Relaxed surfaces of Fe5Te3As (P4mm)

Miller indices refer to the conventional cell with roughly a = 5.6 Å, c = 6.0 Å. A slab's termination, or an adsorbate's site, needn't be the most stable one. Unless it was free, the lattice is the bulk crystal's, which may come from another functional.

A (001) slab with H added as an adsorbate (4 As, 20 Fe, 1 H and 12 Te atoms, net moment 0.9 μB), relaxed in RPBE with the first 18 atoms held:
37
Lattice="7.8899 0 0 0 7.8899 0 0 0 23.7384" pbc="T T F"
Te 1.972 1.972 5.795
Te 5.917 1.972 5.795
Te 1.972 5.917 5.795
Te 5.917 5.917 5.795
Fe 0 0 6.022
Fe 3.945 3.945 6.022
Fe 1.83 0 7.657
Fe 6.059 0 7.657
Fe 0 1.83 7.657
Fe 3.945 2.115 7.657
Fe 2.115 3.945 7.657
Fe 5.775 3.945 7.657
Fe 3.945 5.775 7.657
Fe 0 6.059 7.657
Te 3.945 0 9.243
Te 0 3.945 9.243
As 0 0 9.335
As 3.945 3.945 9.335
Fe 0.008 0.008 11.897
Te 1.981 1.981 11.889
Te 5.859 1.971 11.915
Fe 3.958 3.958 11.884
Te 1.971 5.859 11.915
Te 5.931 5.931 11.851
Fe 7.868 1.844 13.645
Fe 5.831 3.977 13.633
Fe 3.977 5.831 13.633
Fe 1.844 7.868 13.645
Fe 6.035 0 13.672
Fe 0 6.035 13.672
Fe 3.903 2.193 13.803
Fe 2.193 3.903 13.803
H 2.511 2.511 14.689
As 0 0 15.26
Te 7.87 3.946 15.308
As 4.138 4.138 15.33
Te 3.946 7.87 15.308

A (001) slab with H added as an adsorbate (4 As, 20 Fe, 1 H and 12 Te atoms, net moment 0.2 μB), relaxed in RPBE with the first 18 atoms held:
37
Lattice="7.8899 0 0 0 7.8899 0 0 0 23.7384" pbc="T T F"
As 0 0 5.942
Te 3.945 0 5.918
Te 0 3.945 5.918
As 3.945 3.945 5.942
Fe 1.84 0 7.55
Fe 6.05 0 7.55
Fe 0 1.84 7.55
Fe 3.945 2.105 7.55
Fe 2.105 3.945 7.55
Fe 5.785 3.945 7.55
Fe 3.945 5.785 7.55
Fe 0 6.05 7.55
Fe 0 0 9.33
Te 1.972 1.972 9.335
Te 5.917 1.972 9.335
Fe 3.945 3.945 9.33
Te 1.972 5.917 9.335
Te 5.917 5.917 9.335
As 0 0.002 11.929
As 3.945 3.947 11.878
Te 3.945 0.001 11.955
Te 0 3.947 11.955
Fe 3.945 2.113 13.54
Fe 2.111 3.947 13.541
Fe 5.779 3.947 13.541
Fe 3.945 5.781 13.541
Fe 1.848 0.001 13.577
Fe 6.042 0.001 13.577
Fe 0 1.85 13.576
Fe 0 6.044 13.577
Fe 3.945 3.947 15.147
Fe 0 0.002 15.275
Te 1.976 1.978 15.389
Te 5.914 1.978 15.389
Te 1.976 5.916 15.39
Te 5.914 5.916 15.39
H 0 0.005 16.866

A (001) slab (4 As, 20 Fe and 12 Te atoms), relaxed in RPBE with the first 18 atoms held:
36
Lattice="7.8899 0 0 0 7.8899 0 0 0 23.7384" pbc="T T F"
Te 1.972 1.972 5.795
Te 5.917 1.972 5.795
Te 1.972 5.917 5.795
Te 5.917 5.917 5.795
Fe 0 0 6.022
Fe 3.945 3.945 6.022
Fe 1.83 0 7.657
Fe 6.059 0 7.657
Fe 0 1.83 7.657
Fe 3.945 2.115 7.657
Fe 2.115 3.945 7.657
Fe 5.775 3.945 7.657
Fe 3.945 5.775 7.657
Fe 0 6.059 7.657
Te 3.945 0 9.243
Te 0 3.945 9.243
As 0 0 9.335
As 3.945 3.945 9.335
Fe 0.002 0.002 11.894
Te 1.974 1.974 11.887
Te 5.919 1.974 11.887
Fe 3.946 3.946 11.894
Te 1.974 5.919 11.887
Te 5.919 5.919 11.887
Fe 1.841 0.002 13.672
Fe 6.052 0.001 13.672
Fe 0.002 1.841 13.672
Fe 3.946 2.108 13.674
Fe 2.108 3.946 13.674
Fe 5.786 3.946 13.673
Fe 3.946 5.786 13.673
Fe 0.001 6.052 13.672
As 0.002 0.002 15.282
Te 3.946 0.002 15.305
Te 0.002 3.946 15.305
As 3.948 3.948 15.285

A (001) slab with CO added as an adsorbate (4 As, 1 C, 20 Fe, 1 O and 12 Te atoms, net moment 0.1 μB), relaxed in RPBE with the first 18 atoms held:
38
Lattice="7.8899 0 0 0 7.8899 0 0 0 23.7384" pbc="T T F"
As 0 0 5.942
Te 3.945 0 5.918
Te 0 3.945 5.918
As 3.945 3.945 5.942
Fe 1.84 0 7.55
Fe 6.05 0 7.55
Fe 0 1.84 7.55
Fe 3.945 2.105 7.55
Fe 2.105 3.945 7.55
Fe 5.785 3.945 7.55
Fe 3.945 5.785 7.55
Fe 0 6.05 7.55
Fe 0 0 9.33
Te 1.972 1.972 9.335
Te 5.917 1.972 9.335
Fe 3.945 3.945 9.33
Te 1.972 5.917 9.335
Te 5.917 5.917 9.335
As 3.945 3.941 11.866
As 0 7.885 11.922
Te 0 3.939 11.987
Te 3.945 7.885 11.987
Fe 3.945 2.118 13.532
Fe 2.123 3.939 13.532
Fe 5.767 3.939 13.532
Fe 3.945 5.762 13.532
Fe 0 1.817 13.606
Fe 0 6.062 13.605
Fe 1.823 7.885 13.605
Fe 6.067 7.885 13.605
Fe 3.945 3.94 15.153
Te 1.99 1.985 15.398
Te 5.9 1.985 15.398
Te 1.99 5.894 15.396
Te 5.9 5.894 15.396
Fe 0 7.883 15.433
C 0 7.88 17.298
O 0 7.876 18.458
